Relaxed structures from a DFT study of Al on C's site in SiC (P63mc)

They can include metastable forms and reference structures, such as a clean host or a free molecule. Learned potentials proposed many of the starting structures, and made any amorphous part.

A periodic cell (AlC199Si200, net moment 1 μB), relaxed in r2SCAN:
400
Lattice="15.3893 0 0 -7.6947 13.3275 0 0 0 20.1545" pbc="T T T"
Si 6.155 0 -0.001
Si 9.232 0 -0.001
Si 7.694 2.667 0
Si 6.157 5.333 0
Si 9.232 5.333 0
Si 4.618 7.998 0
Si 7.694 7.997 0.001
Si 10.77 7.997 0
Si -3.08 10.662 0
Si -0.001 10.662 -0.001
Si 3.078 10.661 0
Si 6.156 10.661 0
Si 9.232 10.661 0
C 6.155 0 1.886
C 9.232 0 1.886
C 1.542 2.664 1.877
C 4.622 2.668 1.878
C 7.694 2.667 1.887
C 10.766 2.668 1.878
C 13.846 2.664 1.877
C 0 5.335 1.877
C 3.082 5.334 1.88
C 6.157 5.333 1.889
C 9.232 5.333 1.889
C 12.307 5.333 1.881
C -4.619 7.997 1.889
C -1.544 8.001 1.878
C 1.543 8.001 1.878
C 4.618 7.998 1.889
C 7.695 7.997 1.89
C -6.157 10.662 1.889
C -3.079 10.662 1.887
C -0.001 10.663 1.886
C 3.078 10.662 1.887
C 6.156 10.662 1.889
C -4.616 13.322 1.878
C 4.615 13.322 1.878
C 7.694 13.324 1.881
Si -0.001 1.774 2.501
Si 3.088 1.772 2.496
Si 6.157 1.777 2.514
Si 9.231 1.777 2.514
Si 12.3 1.771 2.496
Si -1.543 4.445 2.501
Si 1.543 4.445 2.499
Si 4.618 4.443 2.514
Si 7.695 4.443 2.519
Si 10.771 4.443 2.515
Si -3.079 7.109 2.515
Si 0 7.12 2.496
Si 3.078 7.11 2.514
Si 6.156 7.109 2.52
Si 9.233 7.109 2.52
Si -4.618 9.774 2.519
Si -1.54 9.775 2.515
Si 1.539 9.775 2.514
Si 4.617 9.774 2.519
Si 7.694 9.774 2.52
Si -6.156 12.439 2.515
Si -3.078 12.438 2.515
Si -0.001 12.439 2.516
Si 3.076 12.438 2.514
Si 6.155 12.439 2.515
C 0 1.775 4.389
C 3.1 1.765 4.374
C 6.159 1.776 4.408
C 9.228 1.775 4.408
C 12.287 1.764 4.373
C -1.542 4.445 4.389
C 1.544 4.446 4.387
C 4.618 4.443 4.411
C 7.695 4.443 4.414
C 10.772 4.442 4.412
C -3.078 7.108 4.412
C 0 7.134 4.375
C 3.078 7.11 4.411
C 6.156 7.109 4.416
C 9.234 7.108 4.416
C -4.618 9.774 4.415
C -1.541 9.777 4.41
C 1.539 9.778 4.408
C 4.617 9.775 4.414
C 7.694 9.775 4.416
C -6.156 12.441 4.412
C -3.076 12.437 4.41
C -0.002 12.439 4.41
C 3.073 12.436 4.408
C 6.154 12.441 4.412
Si -0.001 0.006 5.033
Si 3.082 0 5.027
Si 6.156 -0.001 5.033
Si 9.231 -0.001 5.033
Si 12.303 -0.001 5.027
Si 13.821 2.65 4.975
Si 1.566 2.653 4.973
Si 4.622 2.662 5.025
Si 7.694 2.664 5.033
Si 10.766 2.66 5.027
Si -3.075 5.329 5.032
Si 3.077 5.331 5.03
Si 6.156 5.331 5.037
Si 9.235 5.33 5.038
Si 0.001 5.361 4.973
Si -4.616 7.997 5.037
Si -1.538 8.001 5.027
Si 1.538 8.003 5.026
Si 4.617 7.998 5.037
Si 7.695 7.998 5.038
Si -6.156 10.664 5.037
Si -3.078 10.663 5.035
Si -0.001 10.663 5.033
Si 3.076 10.664 5.033
Si 6.155 10.665 5.038
C 1.593 2.641 6.828
C 13.796 2.636 6.827
C 0.005 5.39 6.828
C -0.001 0.009 6.929
C 3.083 0 6.92
C 4.626 2.663 6.917
C 7.694 2.663 6.922
C 10.762 2.659 6.916
C -3.072 5.327 6.929
C 3.078 5.331 6.928
C 6.158 5.332 6.927
C 9.236 5.33 6.928
C -4.615 7.996 6.928
C -1.538 8.002 6.92
C 1.54 8.006 6.917
C 4.618 7.999 6.927
C 7.696 7.999 6.928
C -6.156 10.665 6.928
C -3.077 10.663 6.925
C -0.001 10.664 6.924
C 3.075 10.664 6.922
C 6.156 10.666 6.928
C -1.538 13.326 6.923
C 1.534 13.325 6.923
C 4.606 13.323 6.917
Si -0.001 3.553 7.23
Si 1.547 0.9 7.541
Si 13.834 0.89 7.546
Si 3.087 3.548 7.541
Si 12.302 3.541 7.546
Si -1.527 6.221 7.539
Si 1.536 6.229 7.54
Si 4.62 0.889 7.552
Si 7.693 0.887 7.555
Si 10.765 0.885 7.554
Si 6.161 3.553 7.553
Si 9.228 3.551 7.555
Si 4.619 6.222 7.557
Si 7.698 6.221 7.558
Si 10.777 6.218 7.559
Si -3.077 8.887 7.553
Si 0.001 8.888 7.552
Si 3.079 8.891 7.553
Si 6.158 8.889 7.558
Si 9.235 8.887 7.558
Si 4.611 11.55 7.555
Si -4.615 11.552 7.553
Si -1.539 11.551 7.555
Si 1.536 11.551 7.555
Si 7.695 11.558 7.559
C 13.792 0.811 9.449
Al -0.029 3.532 9.43
C 12.202 3.547 9.449
C 3.183 3.566 9.447
C 1.594 6.295 9.447
C 1.563 0.867 9.451
C 4.626 0.888 9.453
C 7.691 0.887 9.454
C 10.754 0.879 9.453
C 6.183 3.558 9.451
C 9.203 3.554 9.452
C -1.549 6.25 9.45
C 4.631 6.229 9.454
C 7.7 6.225 9.454
C 10.776 6.221 9.455
C -3.083 8.895 9.452
C 0.003 8.893 9.453
C 3.093 8.905 9.451
C 6.162 8.89 9.454
C 9.235 8.888 9.454
C -4.611 11.543 9.452
C 1.535 11.549 9.454
C 4.602 11.528 9.452
C -1.539 11.55 9.454
C 7.696 11.557 9.455
Si 15.378 0.01 10.078
Si 4.676 2.665 10.081
Si 7.694 2.663 10.079
Si 10.714 2.658 10.08
Si 3.1 5.342 10.078
Si 6.167 5.335 10.076
Si 9.233 5.33 10.076
Si 12.308 5.319 10.078
Si -4.618 7.997 10.077
Si -1.547 8.027 10.082
Si 1.565 8.046 10.081
Si 4.625 8.005 10.076
Si 7.698 8 10.076
Si -6.157 10.664 10.077
Si -3.076 10.664 10.079
Si -0.002 10.667 10.079
Si 3.075 10.664 10.079
Si 6.155 10.666 10.076
Si -4.596 13.308 10.082
Si -1.535 13.324 10.079
Si 1.528 13.322 10.079
Si 4.582 13.288 10.08
Si 13.587 2.526 10.204
Si 1.817 2.575 10.216
Si 0.05 5.621 10.219
C -0.003 0.006 11.968
C 4.628 2.663 11.976
C 7.693 2.664 11.97
C 10.756 2.658 11.977
C -3.077 5.328 11.968
C 3.082 5.334 11.969
C 6.159 5.332 11.967
C 9.234 5.331 11.967
C -4.616 7.997 11.967
C -1.539 8.003 11.975
C 1.541 8.007 11.976
C 4.619 8 11.967
C 7.696 7.999 11.966
C -6.156 10.665 11.967
C -3.078 10.662 11.968
C -0.002 10.663 11.97
C 3.075 10.662 11.97
C 6.155 10.665 11.967
C -4.611 13.326 11.975
C -1.539 13.326 11.971
C 1.533 13.325 11.972
C 4.602 13.319 11.977
C 1.582 2.649 12.062
C 13.794 2.635 12.072
C 0.005 5.374 12.061
Si -0.008 1.773 12.617
Si 6.162 1.775 12.607
Si 9.224 1.774 12.607
Si -1.55 4.439 12.618
Si 1.553 4.45 12.626
Si 4.623 4.442 12.602
Si 7.696 4.442 12.598
Si 10.769 4.437 12.601
Si -3.078 7.108 12.6
Si 3.081 7.114 12.602
Si 6.158 7.11 12.597
Si 9.234 7.108 12.597
Si -4.618 9.774 12.598
Si -1.542 9.779 12.604
Si 1.54 9.781 12.606
Si 4.617 9.776 12.598
Si 7.694 9.776 12.597
Si -6.156 12.441 12.6
Si -3.075 12.435 12.604
Si -0.002 12.438 12.603
Si 3.07 12.434 12.606
Si 6.149 12.441 12.601
Si 3.11 1.761 12.652
Si 12.274 1.756 12.654
Si 0.001 7.145 12.652
C 0 1.777 14.509
C 3.095 1.768 14.53
C 6.158 1.775 14.5
C 9.227 1.775 14.501
C 12.287 1.764 14.535
C -1.541 4.444 14.509
C 1.543 4.446 14.513
C 4.618 4.442 14.498
C 7.695 4.442 14.494
C 10.772 4.44 14.498
C -3.077 7.109 14.496
C 0 7.128 14.53
C 3.077 7.11 14.498
C 6.156 7.109 14.492
C 9.233 7.108 14.492
C -4.618 9.774 14.493
C -1.541 9.776 14.498
C 1.538 9.777 14.5
C 4.616 9.775 14.494
C 7.694 9.775 14.492
C -6.155 12.441 14.496
C -3.077 12.437 14.498
C -0.002 12.438 14.497
C 3.072 12.436 14.501
C 6.152 12.441 14.498
Si 6.156 -0.001 15.122
Si 15.388 -0.001 15.122
Si 1.543 2.663 15.128
Si 4.626 2.666 15.132
Si 7.694 2.666 15.122
Si 10.761 2.664 15.134
Si 13.842 2.661 15.125
Si -0.001 5.336 15.128
Si 3.082 5.334 15.125
Si 6.157 5.332 15.117
Si 9.233 5.331 15.117
Si 12.309 5.331 15.123
Si -4.618 7.997 15.117
Si -1.544 8.004 15.131
Si 1.543 8.005 15.132
Si 4.618 7.998 15.117
Si 7.695 7.998 15.115
Si -6.157 10.662 15.116
Si -3.08 10.662 15.12
Si -0.002 10.663 15.122
Si 3.077 10.662 15.121
Si 6.155 10.663 15.117
Si -4.613 13.32 15.131
Si 1.535 13.326 15.122
Si 4.609 13.32 15.134
C 6.155 0 17.009
C 9.231 -0.001 17.009
C 1.54 2.665 17.012
C 4.621 2.668 17.015
C 7.693 2.667 17.009
C 10.766 2.668 17.017
C 13.847 2.665 17.011
C -0.001 5.333 17.012
C 3.08 5.333 17.01
C 6.157 5.333 17.006
C 9.232 5.332 17.006
C 12.309 5.332 17.009
C -4.619 7.997 17.005
C -1.543 7.999 17.014
C 1.542 8 17.015
C 4.618 7.998 17.006
C 7.694 7.997 17.004
C -6.157 10.661 17.005
C -3.079 10.662 17.007
C -0.001 10.662 17.008
C 3.078 10.661 17.008
C 6.155 10.661 17.006
C -4.617 13.323 17.015
C 4.615 13.322 17.017
C 7.694 13.326 17.009
Si 1.538 0.887 17.638
Si 4.617 0.888 17.639
Si 7.693 0.889 17.638
Si 10.77 0.888 17.64
Si 13.849 0.886 17.638
Si -0.001 3.554 17.637
Si 3.079 3.555 17.639
Si 6.158 3.557 17.64
Si 9.23 3.557 17.64
Si 12.308 3.555 17.638
Si -1.542 6.221 17.638
Si 1.54 6.221 17.639
Si 4.619 6.222 17.637
Si 7.695 6.221 17.636
Si 10.77 6.221 17.637
Si -3.082 8.886 17.639
Si -0.001 8.886 17.639
Si 3.081 8.886 17.64
Si 6.157 8.885 17.636
Si 9.232 8.885 17.636
Si -4.618 11.547 17.639
Si 4.617 11.547 17.64
Si 7.694 11.549 17.636
Si -1.541 11.55 17.638
Si 1.539 11.55 17.638
C 1.538 0.887 19.53
C 4.617 0.889 19.531
C 7.694 0.89 19.532
C 10.771 0.888 19.532
C 13.849 0.887 19.53
C -0.001 3.554 19.529
C 3.079 3.556 19.53
C 6.158 3.557 19.531
C 9.23 3.557 19.532
C 12.309 3.555 19.53
C -1.541 6.221 19.53
C 1.54 6.221 19.53
C 4.619 6.222 19.53
C 7.694 6.221 19.531
C 10.77 6.221 19.53
C -3.082 8.886 19.531
C -0.001 8.886 19.531
C 3.081 8.886 19.531
C 6.157 8.885 19.531
C 9.232 8.885 19.531
C -4.618 11.547 19.531
C 4.617 11.547 19.531
C 7.694 11.548 19.53
C -1.54 11.55 19.532
C 1.539 11.55 19.532
Si 1.539 2.665 20.147
Si 4.619 2.668 20.149
Si 10.768 2.668 20.149
Si 13.848 2.665 20.148
Si -0.001 5.332 20.147
Si 3.08 5.333 20.15
Si -1.543 7.998 20.149
Si 1.542 7.999 20.149
Si -4.618 13.324 20.149
Si 4.616 13.324 20.149
Si 12.308 5.333 20.15
Si 7.694 13.325 20.15

A periodic cell (AlC199Si200, charge -1), relaxed in r2SCAN:
400
Lattice="15.3893 0 0 -7.6947 13.3275 0 0 0 20.1545" pbc="T T T"
Si 6.16 0.002 -0.001
Si 9.228 0.002 -0.001
Si 4.615 2.665 -0.001
Si 7.694 2.667 -0.002
Si 10.773 2.665 -0.001
Si -0.001 5.33 0.003
Si 3.081 5.334 -0.001
Si 6.156 5.331 -0.002
Si 9.233 5.331 -0.002
Si 12.307 5.335 -0.001
Si -1.54 7.997 0.002
Si 1.539 7.997 0.002
Si 4.616 7.992 -0.001
Si 7.694 7.998 -0.001
Si 10.773 7.992 -0.001
Si -3.08 10.663 0.002
Si -0.001 10.663 0.002
Si 3.078 10.663 0.002
Al -0.001 0 1.877
C 3.18 0.006 1.888
C 6.185 0.001 1.887
C 9.203 0.001 1.887
C 12.208 0.006 1.888
C 4.622 2.669 1.891
C 7.694 2.669 1.888
C 10.766 2.669 1.891
C 1.594 2.752 1.888
C 13.794 2.752 1.888
C -0.001 5.343 1.893
C 6.158 5.33 1.888
C 9.231 5.33 1.888
C -3.094 5.357 1.887
C 3.093 5.357 1.887
C -4.603 7.971 1.887
C -1.538 7.997 1.891
C 1.537 7.997 1.891
C 4.602 7.97 1.887
C 7.694 7.99 1.891
C 6.108 10.571 1.888
C 9.28 10.57 1.888
C -3.068 10.656 1.892
C -0.001 10.661 1.891
C 3.067 10.656 1.892
Si 3.08 1.779 2.527
Si 6.159 1.778 2.517
Si 9.229 1.778 2.518
Si 12.308 1.779 2.527
Si 4.618 4.446 2.518
Si 7.694 4.443 2.517
Si 10.77 4.446 2.518
Si -1.568 4.483 2.519
Si 1.567 4.483 2.518
Si -3.079 7.108 2.521
Si -0.001 7.113 2.52
Si 3.077 7.108 2.52
Si 6.153 7.105 2.518
Si 9.235 7.105 2.518
Si -4.597 9.729 2.519
Si 4.596 9.729 2.519
Si -1.536 9.771 2.52
Si 1.534 9.771 2.52
Si 7.694 9.771 2.527
Si -3.03 12.444 2.518
Si -0.001 12.439 2.521
Si 3.028 12.444 2.519
Si -0.001 2.048 2.616
Si -5.922 12.304 2.616
Si 5.92 12.304 2.617
C 3.073 1.775 4.429
C 6.156 1.777 4.417
C 9.232 1.777 4.417
C 12.315 1.775 4.429
C 4.617 4.444 4.417
C 7.694 4.443 4.416
C 10.772 4.444 4.417
C -1.546 4.456 4.421
C 1.545 4.456 4.421
C -3.078 7.109 4.42
C -0.001 7.111 4.417
C 3.077 7.109 4.42
C 6.155 7.108 4.417
C 9.234 7.108 4.417
C -4.61 9.761 4.421
C -1.537 9.772 4.418
C 1.536 9.772 4.418
C 4.609 9.761 4.421
C 7.694 9.779 4.43
C -3.064 12.439 4.421
C 0 12.438 4.42
C 3.063 12.439 4.421
C -0.001 1.838 4.501
C -6.104 12.409 4.501
C 6.103 12.409 4.501
Si 0 0 5.011
Si 6.16 0.001 5.043
Si 9.229 0.001 5.043
Si 4.614 2.665 5.039
Si 7.694 2.666 5.038
Si 10.774 2.665 5.04
Si -3.081 5.335 5.043
Si -0.001 5.334 5.039
Si 3.08 5.335 5.043
Si 6.156 5.331 5.038
Si 9.233 5.331 5.038
Si -4.615 7.993 5.043
Si -1.539 7.997 5.039
Si 1.538 7.997 5.039
Si 4.614 7.993 5.043
Si 7.694 7.999 5.04
Si -3.076 10.661 5.039
Si -0.001 10.662 5.039
Si 3.075 10.661 5.039
Si -1.547 2.686 5.072
Si 1.545 2.686 5.072
Si -6.142 10.646 5.072
Si 6.142 10.646 5.072
Si -4.597 13.324 5.071
Si 4.596 13.324 5.072
C 0 0 6.926
C 6.158 0.002 6.934
C 9.231 0.003 6.934
C 4.62 2.668 6.933
C 7.694 2.667 6.93
C 10.768 2.668 6.933
C -0.001 5.332 6.931
C 3.08 5.332 6.934
C 6.156 5.331 6.93
C 9.232 5.331 6.93
C 12.308 5.332 6.934
C -1.539 7.997 6.93
C 1.538 7.997 6.93
C 4.617 7.994 6.934
C 7.694 7.993 6.933
C 10.771 7.994 6.934
C -3.078 10.662 6.931
C -0.001 10.662 6.93
C 3.077 10.662 6.931
C 3.09 0.006 6.955
C 12.298 0.006 6.955
C 1.55 2.674 6.955
C 13.839 2.674 6.955
C 6.154 10.648 6.955
C 9.234 10.648 6.955
Si 1.539 0.889 7.562
Si 4.622 0.893 7.57
Si 7.694 0.89 7.561
Si 10.766 0.894 7.57
Si 13.85 0.889 7.562
Si -0.001 3.556 7.566
Si 3.084 3.557 7.57
Si 6.157 3.555 7.559
Si 9.232 3.555 7.559
Si 12.304 3.557 7.57
Si -1.54 6.22 7.559
Si 1.539 6.22 7.559
Si 4.618 6.219 7.561
Si 7.694 6.218 7.559
Si 10.771 6.219 7.561
Si -3.079 8.885 7.559
Si -0.001 8.885 7.558
Si 3.078 8.885 7.559
Si 6.157 8.878 7.57
Si 9.232 8.878 7.571
Si -4.616 11.55 7.566
Si -1.539 11.552 7.559
Si 1.538 11.552 7.559
Si 4.615 11.55 7.566
Si 7.694 11.551 7.562
C 1.539 0.889 9.458
C 4.621 0.892 9.463
C 7.694 0.891 9.457
C 10.767 0.892 9.463
C 13.85 0.889 9.458
C -0.001 3.557 9.46
C 3.082 3.557 9.463
C 6.157 3.556 9.456
C 9.232 3.556 9.456
C 12.306 3.557 9.463
C -1.54 6.22 9.455
C 1.539 6.22 9.455
C 4.618 6.219 9.457
C 7.694 6.218 9.456
C 10.77 6.219 9.457
C -3.079 8.884 9.455
C -0.001 8.885 9.455
C 3.078 8.884 9.455
C 6.156 8.88 9.463
C 9.233 8.88 9.463
C -4.615 11.55 9.46
C 4.614 11.55 9.46
C -1.539 11.552 9.455
C 1.538 11.552 9.455
C 7.694 11.55 9.458
Si -0.001 0 10.077
Si 3.079 0.001 10.077
Si 6.157 0.001 10.079
Si 9.231 0.001 10.079
Si 12.309 0.001 10.077
Si -1.541 2.667 10.077
Si 1.54 2.667 10.077
Si 4.62 2.668 10.082
Si 7.694 2.667 10.078
Si 10.769 2.668 10.082
Si -3.08 5.333 10.079
Si -0.001 5.333 10.077
Si 3.079 5.333 10.079
Si 6.156 5.331 10.078
Si 9.232 5.331 10.079
Si -1.54 7.997 10.077
Si 1.538 7.997 10.077
Si 4.616 7.995 10.079
Si 7.694 7.993 10.082
Si 10.772 7.995 10.079
Si -6.156 10.661 10.077
Si -3.077 10.662 10.077
Si -0.001 10.663 10.077
Si 3.076 10.662 10.077
Si 6.155 10.661 10.077
C -0.001 0 11.962
C 3.079 0 11.964
C 6.158 0 11.966
C 9.231 0 11.966
C 12.309 0.001 11.964
C -1.541 2.668 11.964
C 1.539 2.668 11.964
C 4.619 2.667 11.968
C 7.694 2.666 11.967
C 10.77 2.667 11.968
C -3.079 5.333 11.966
C -0.001 5.334 11.963
C 3.078 5.333 11.966
C 6.156 5.331 11.967
C 9.233 5.331 11.967
C -4.616 7.995 11.966
C -1.539 7.997 11.966
C 1.538 7.997 11.966
C 4.615 7.995 11.966
C 7.694 7.994 11.969
C -6.155 10.66 11.964
C -3.076 10.661 11.963
C -0.001 10.662 11.966
C 3.075 10.661 11.963
C 6.154 10.66 11.964
Si -0.001 1.778 12.59
Si 3.079 1.778 12.593
Si 6.156 1.777 12.598
Si 9.232 1.777 12.598
Si 12.31 1.778 12.593
Si -1.54 4.446 12.592
Si 1.538 4.446 12.592
Si 4.616 4.444 12.598
Si 7.694 4.443 12.598
Si 10.772 4.444 12.598
Si -3.078 7.109 12.597
Si -0.001 7.109 12.597
Si 3.076 7.109 12.597
Si 6.155 7.108 12.598
Si 9.234 7.108 12.598
Si -4.615 9.772 12.592
Si -1.539 9.773 12.597
Si 1.538 9.773 12.597
Si 4.614 9.772 12.592
Si 7.694 9.772 12.593
Si -6.156 12.439 12.59
Si -3.076 12.438 12.592
Si 0 12.438 12.597
Si 3.075 12.438 12.592
Si 6.155 12.439 12.59
C -0.001 1.78 14.48
C 3.078 1.778 14.485
C 6.156 1.777 14.492
C 9.232 1.777 14.492
C 12.31 1.778 14.485
C -1.539 4.449 14.482
C 1.538 4.449 14.482
C 4.616 4.444 14.492
C 7.694 4.443 14.492
C 10.772 4.444 14.492
C -3.077 7.109 14.491
C -0.001 7.11 14.491
C 3.076 7.109 14.491
C 6.154 7.108 14.492
C 9.234 7.108 14.492
C -4.612 9.771 14.482
C -1.538 9.773 14.491
C 1.537 9.773 14.491
C 4.611 9.771 14.482
C 7.694 9.772 14.485
C -6.154 12.438 14.48
C -3.073 12.436 14.482
C -0.001 12.438 14.491
C 3.072 12.436 14.482
C 6.153 12.438 14.48
Si -0.001 0 15.1
Si 6.156 -0.001 15.114
Si 9.232 -0.001 15.114
Si -1.539 2.674 15.099
Si 1.537 2.673 15.099
Si 4.616 2.666 15.114
Si 7.694 2.666 15.116
Si 10.773 2.666 15.114
Si -3.078 5.333 15.114
Si -0.001 5.333 15.113
Si 3.076 5.333 15.114
Si 6.155 5.332 15.116
Si 9.233 5.332 15.116
Si -4.616 7.997 15.114
Si -1.539 7.997 15.117
Si 1.538 7.997 15.117
Si 4.615 7.997 15.114
Si 7.694 7.998 15.114
Si -6.149 10.659 15.099
Si -3.077 10.661 15.113
Si -0.001 10.662 15.117
Si 3.076 10.661 15.113
Si 6.148 10.659 15.099
Si -4.611 13.323 15.099
Si 4.61 13.323 15.099
C -0.001 0 16.984
C 6.157 -0.001 17.001
C 9.231 -0.001 17.001
C -1.54 2.682 16.975
C 1.539 2.682 16.975
C 4.617 2.666 17
C 7.694 2.666 17.003
C 10.772 2.666 17
C -3.078 5.334 17.001
C -0.001 5.334 17.002
C 3.077 5.334 17.001
C 6.156 5.331 17.003
C 9.233 5.331 17.003
C -4.615 7.996 17.001
C -1.539 7.997 17.005
C 1.538 7.997 17.005
C 4.614 7.996 17.001
C 7.694 7.997 17
C -6.143 10.654 16.975
C -3.076 10.661 17.002
C -0.001 10.662 17.005
C 3.075 10.661 17.002
C 6.142 10.654 16.975
C -4.603 13.321 16.975
C 4.602 13.321 16.975
Si 1.567 0.905 17.581
Si 4.618 0.888 17.631
Si 7.694 0.889 17.633
Si 10.77 0.888 17.631
Si 13.821 0.905 17.581
Si -0.001 3.554 17.627
Si 3.077 3.557 17.632
Si 6.155 3.554 17.635
Si 9.234 3.554 17.635
Si 12.311 3.557 17.632
Si -1.539 6.22 17.636
Si 1.538 6.22 17.636
Si 4.616 6.22 17.633
Si 7.694 6.221 17.635
Si 10.772 6.22 17.633
Si -3.078 8.885 17.636
Si -0.001 8.885 17.637
Si 3.077 8.885 17.636
Si 6.153 8.884 17.631
Si 9.235 8.884 17.631
Si 7.694 11.518 17.581
Si -4.618 11.551 17.627
Si -1.54 11.551 17.636
Si 1.538 11.551 17.636
Si 4.617 11.551 17.627
C 1.591 0.92 19.439
C 13.797 0.92 19.439
C 7.694 11.49 19.439
C 4.624 0.889 19.525
C 7.694 0.891 19.525
C 10.764 0.889 19.525
C -0.001 3.554 19.526
C 3.081 3.561 19.525
C 6.156 3.555 19.529
C 9.233 3.555 19.529
C 12.307 3.561 19.525
C -1.54 6.221 19.531
C 1.539 6.22 19.531
C 4.618 6.219 19.525
C 7.694 6.219 19.529
C 10.77 6.219 19.525
C -3.078 8.885 19.531
C -0.001 8.885 19.532
C 3.077 8.885 19.531
C 6.151 8.879 19.525
C 9.237 8.879 19.525
C -4.618 11.551 19.526
C -1.539 11.551 19.53
C 1.538 11.551 19.531
C 4.617 11.551 19.526
Si -0.001 0 19.86
Si 3.079 0.003 20.151
Si 12.309 0.003 20.151
Si 1.542 2.666 20.151
Si 13.847 2.666 20.151
Si 6.157 10.659 20.151
Si 9.232 10.659 20.151
